Relaxed structures: LaOBr on PtSeTe

In the stack, the two sheets are strained by up to about 3% to share a cell.

The stack (Br24La24O24Pt15Se15Te15), relaxed in r2SCAN+rVV10:
117
Lattice="11.4704 0 0 -5.7352 16.8824 0 0 0 26.0845" pbc="T T F"
Se 1.913 1.134 7.019
Se 5.725 1.141 7.011
Se 9.567 1.142 7.009
Se 0.007 4.513 7.013
Se 3.817 4.51 7.013
Se 7.645 4.52 7.01
Se -1.909 7.894 7.015
Se 1.912 7.883 7.011
Se 5.731 7.893 7.014
Se -3.823 11.269 7.019
Se -0.003 11.265 7.01
Se 3.827 11.264 7.008
Se -1.917 14.643 7.019
Se 1.91 14.643 7.006
Se 5.743 14.644 7.016
Pt 0 0.002 8.315
Pt 3.823 0.001 8.319
Pt 7.646 0.005 8.293
Pt 1.91 3.375 8.316
Pt 5.732 3.381 8.306
Pt 9.559 3.383 8.303
Pt 0.001 6.753 8.31
Pt 3.822 6.75 8.309
Pt 7.646 6.759 8.309
Pt -1.91 10.132 8.315
Pt 1.913 10.126 8.298
Pt 5.734 10.131 8.313
Pt -3.823 13.507 8.323
Pt 0.001 13.506 8.305
Pt 3.825 13.505 8.299
Te -0.011 2.238 9.715
Te 3.829 2.235 9.718
Te 7.649 2.245 9.691
Te 1.911 5.604 9.712
Te 5.74 5.618 9.71
Te 9.552 5.621 9.708
Te 0.005 8.986 9.708
Te 3.818 8.982 9.703
Te 7.647 8.997 9.717
Te -1.905 12.368 9.72
Te 1.915 12.359 9.686
Te 5.727 12.367 9.715
Te -3.825 15.741 9.725
Te 0.014 15.744 9.701
Te 3.811 15.744 9.693
Br 1.746 1.576 13.339
Br -1.119 4.381 13.346
Br 4.606 4.387 13.341
Br 1.743 7.216 13.341
Br 7.479 7.195 13.339
Br -1.132 10.024 13.344
Br 4.619 10.029 13.35
Br -3.988 12.834 13.342
Br 7.475 1.561 13.371
Br 1.74 12.844 13.376
Br -1.139 15.645 13.357
Br 4.625 15.644 13.368
La 4.609 1.576 14.979
La 10.348 1.576 14.982
La 1.744 4.389 14.978
La 7.479 4.391 14.979
La -1.123 7.204 14.979
La 4.613 7.204 14.979
La 1.743 10.018 14.982
La 7.48 10.018 14.977
La -1.127 12.832 14.98
La 4.615 12.832 14.982
La -3.991 15.645 14.978
La 1.743 15.646 14.986
O 0.311 0.172 16.224
O 3.177 0.171 16.223
O 6.044 0.171 16.225
O 8.913 0.172 16.226
O 0.311 2.984 16.223
O 3.177 2.985 16.222
O 6.044 2.986 16.221
O 8.912 2.986 16.222
O 0.311 5.798 16.22
O 3.178 5.798 16.22
O 6.045 5.797 16.221
O 8.913 5.797 16.221
O -2.557 8.61 16.221
O 0.31 8.611 16.222
O 3.178 8.611 16.222
O 6.046 8.61 16.221
O -2.558 11.424 16.222
O 0.309 11.424 16.223
O 3.178 11.424 16.223
O 6.046 11.424 16.223
O -2.558 14.238 16.224
O 0.309 14.239 16.225
O 3.179 14.239 16.225
O 6.046 14.238 16.224
La 1.744 1.576 17.471
La 7.478 1.579 17.47
La -1.123 4.39 17.47
La 4.611 4.39 17.47
La 1.746 7.205 17.47
La 7.48 7.203 17.47
La -1.124 10.018 17.471
La 4.613 10.018 17.47
La -3.991 12.831 17.471
La 1.744 12.832 17.47
La -1.124 15.645 17.471
La 4.612 15.646 17.471
Br 4.612 1.578 19.099
Br 10.347 1.578 19.098
Br 1.744 4.392 19.098
Br 7.479 4.392 19.099
Br -1.123 7.204 19.098
Br 4.612 7.204 19.098
Br 1.744 10.018 19.098
Br 7.479 10.017 19.098
Br -1.123 12.832 19.098
Br 4.612 12.832 19.098
Br -3.991 15.646 19.099
Br 1.744 15.647 19.098
